Relaxed structures: Y2Pt6P

Films of Y2Pt6P with (0001) faces were cut to different thicknesses. Each has the bulk's composition, and bare surfaces. Indices refer to the conventional cell of the ordered crystal (R-3m). The in-plane lattice was held at the bulk's, and all atoms relaxed.

Y2Pt6P (R-3m), relaxed in PBEsol:
{"group": "R-3m", "cell": {"a": 5.592, "c": 17.014}, "sites": [["P", "3a", 0, 0, 0], ["Pt", "18h", 0.0006, 0.5003, 0.2327], ["Y", "6c", 0, 0, 0.2799]]}

The (0001) surface of Y2Pt6P (R-3m), 5.7 Å film, relaxed in r2SCAN:
9
Lattice="5.6298 0 0 -2.8149 4.8755 0 0 0 16.4263" pbc="T T F"
Pt -1.359 2.466 6.591
Pt 1.359 2.466 6.591
Pt 0 4.82 6.591
Y 0 0 7.331
P 2.815 1.625 8.213
Y 0 3.25 9.095
Pt 1.359 0.785 9.835
Pt 4.271 0.785 9.835
Pt 2.815 3.306 9.835

The (0001) surface of Y2Pt6P (R-3m), 5.7 Å film, relaxed in PBEsol:
9
Lattice="5.5918 0 0 -2.7959 4.8427 0 0 0 16.4263" pbc="T T F"
Pt -1.35 2.449 6.593
Pt 1.35 2.449 6.593
Pt 0 4.787 6.593
Y 0 0 7.345
P 2.796 1.614 8.213
Y 0 3.228 9.081
Pt 1.35 0.779 9.834
Pt 4.242 0.779 9.834
Pt 2.796 3.284 9.834

The (0001) surface of Y2Pt6P (R-3m), 11.3 Å film, relaxed in r2SCAN:
18
Lattice="5.6298 0 0 -2.8149 4.8755 0 0 0 22.0986" pbc="T T F"
Pt -1.364 2.463 6.561
Pt 1.364 2.463 6.561
Pt 0 4.826 6.561
Y 0 0 7.367
P 2.815 1.625 8.204
Y 0 3.25 9.135
Pt 1.408 0.813 9.919
Pt 4.221 0.813 9.919
Pt 2.815 3.249 9.919
Pt 0 1.626 12.18
Pt -1.406 4.062 12.18
Pt 1.406 4.062 12.18
Y 2.815 1.625 12.964
P 0 3.25 13.895
Y 0 0 14.732
Pt 2.815 0.05 15.537
Pt 1.45 2.413 15.537
Pt 4.179 2.413 15.537

The (0001) surface of Y2Pt6P (R-3m), 11.3 Å film, relaxed in PBEsol:
18
Lattice="5.5918 0 0 -2.7959 4.8427 0 0 0 22.0986" pbc="T T F"
Pt -1.355 2.446 6.58
Pt 1.355 2.446 6.58
Pt 0 4.793 6.58
Y 0 0 7.398
P 2.796 1.614 8.222
Y 0 3.228 9.139
Pt 1.398 0.807 9.933
Pt 4.194 0.807 9.933
Pt 2.796 3.228 9.933
Pt 0 1.615 12.166
Pt -1.398 4.035 12.166
Pt 1.398 4.035 12.166
Y 2.796 1.614 12.96
P 0 3.228 13.877
Y 0 0 14.7
Pt 2.796 0.05 15.518
Pt 1.441 2.396 15.518
Pt 4.151 2.396 15.518

The (0001) surface of Y2Pt6P (R-3m), 17.0 Å film, relaxed in r2SCAN:
27
Lattice="5.6298 0 0 -2.8149 4.8755 0 0 0 27.7709" pbc="T T F"
Pt -1.363 2.464 6.545
Pt 1.363 2.464 6.545
Pt 0 4.824 6.545
Y 0 0 7.333
P 2.815 1.625 8.176
Y 0 3.25 9.108
Pt 1.408 0.813 9.89
Pt 4.222 0.813 9.89
Pt 2.815 3.25 9.89
Pt 0 1.624 12.161
Pt -1.409 4.064 12.161
Pt 1.409 4.064 12.161
Y 2.815 1.625 12.981
P 0 3.25 13.885
Y 0 0 14.789
Pt 2.815 0.002 15.61
Pt 1.409 2.437 15.61
Pt 4.221 2.437 15.61
Pt 1.407 0.812 17.881
Pt 4.223 0.812 17.881
Pt 2.815 3.251 17.881
Y 0 3.25 18.663
P 0 0 19.595
Y 2.815 1.625 20.438
Pt 0 1.677 21.226
Pt -1.363 4.037 21.226
Pt 1.363 4.037 21.226

The (0001) surface of Y2Pt6P (R-3m), 17.0 Å film, relaxed in PBEsol:
27
Lattice="5.5918 0 0 -2.7959 4.8427 0 0 0 27.7709" pbc="T T F"
Pt -1.353 2.447 6.583
Pt 1.353 2.447 6.583
Pt 0 4.791 6.583
Y 0 0 7.382
P 2.796 1.614 8.213
Y 0 3.228 9.131
Pt 1.398 0.807 9.923
Pt 4.194 0.807 9.923
Pt 2.796 3.229 9.923
Pt 0 1.611 12.166
Pt -1.4 4.037 12.166
Pt 1.4 4.037 12.166
Y 2.796 1.614 12.994
P 0 3.228 13.885
Y 0 0 14.777
Pt 2.796 0.003 15.605
Pt 1.4 2.42 15.605
Pt 4.191 2.42 15.605
Pt 1.398 0.807 17.848
Pt 4.194 0.807 17.848
Pt 2.796 3.228 17.848
Y 0 3.228 18.64
P 0 0 19.558
Y 2.796 1.614 20.389
Pt 0 1.666 21.188
Pt -1.353 4.01 21.188
Pt 1.353 4.01 21.188

The (0001) surface of Y2Pt6P (R-3m), 22.7 Å film, relaxed in r2SCAN:
36
Lattice="5.6298 0 0 -2.8149 4.8755 0 0 0 33.4433" pbc="T T F"
Pt -1.363 2.463 6.532
Pt 1.363 2.463 6.532
Pt 0 4.825 6.532
Y 0 0 7.319
P 2.815 1.625 8.164
Y 0 3.25 9.096
Pt 1.408 0.813 9.877
Pt 4.222 0.813 9.877
Pt 2.815 3.25 9.877
Pt 0 1.622 12.148
Pt -1.41 4.065 12.148
Pt 1.41 4.065 12.148
Y 2.815 1.625 12.943
P 0 3.25 13.863
Y 0 0 14.769
Pt 2.815 0 15.585
Pt -1.408 2.438 15.585
Pt 1.408 2.438 15.585
Pt 1.408 0.813 17.858
Pt 4.222 0.813 17.858
Pt 2.815 3.25 17.858
Y 0 3.25 18.675
P 0 0 19.58
Y 2.815 1.625 20.501
Pt 0 1.628 21.295
Pt -1.405 4.061 21.295
Pt 1.405 4.061 21.295
Pt 2.815 0 23.566
Pt -1.408 2.438 23.566
Pt 1.408 2.438 23.566
Y 0 0 24.348
P 2.815 1.625 25.279
Y 0 3.25 26.125
Pt 1.363 0.787 26.912
Pt 4.266 0.787 26.912
Pt 2.815 3.301 26.912

The (0001) surface of Y2Pt6P (R-3m), 22.7 Å film, relaxed in PBEsol:
36
Lattice="5.5918 0 0 -2.7959 4.8427 0 0 0 33.4433" pbc="T T F"
Pt -1.354 2.447 6.588
Pt 1.354 2.447 6.588
Pt 0 4.792 6.588
Y 0 0 7.386
P 2.796 1.614 8.219
Y 0 3.228 9.137
Pt 1.398 0.807 9.929
Pt 4.194 0.807 9.929
Pt 2.796 3.229 9.929
Pt 0 1.61 12.171
Pt -1.402 4.038 12.171
Pt 1.402 4.038 12.171
Y 2.796 1.614 12.972
P 0 3.228 13.883
Y 0 0 14.774
Pt 2.796 0.001 15.6
Pt 1.399 2.421 15.6
Pt 4.193 2.421 15.6
Pt 1.399 0.808 17.844
Pt 4.193 0.808 17.844
Pt 2.796 3.227 17.844
Y 0 3.228 18.669
P 0 0 19.561
Y 2.796 1.614 20.472
Pt 0 1.618 21.272
Pt -1.394 4.033 21.272
Pt 1.394 4.033 21.272
Pt 2.796 0 23.515
Pt -1.398 2.422 23.515
Pt 1.398 2.422 23.515
Y 0 0 24.306
P 2.796 1.614 25.224
Y 0 3.228 26.057
Pt 1.354 0.782 26.855
Pt 4.238 0.782 26.855
Pt 2.796 3.279 26.855
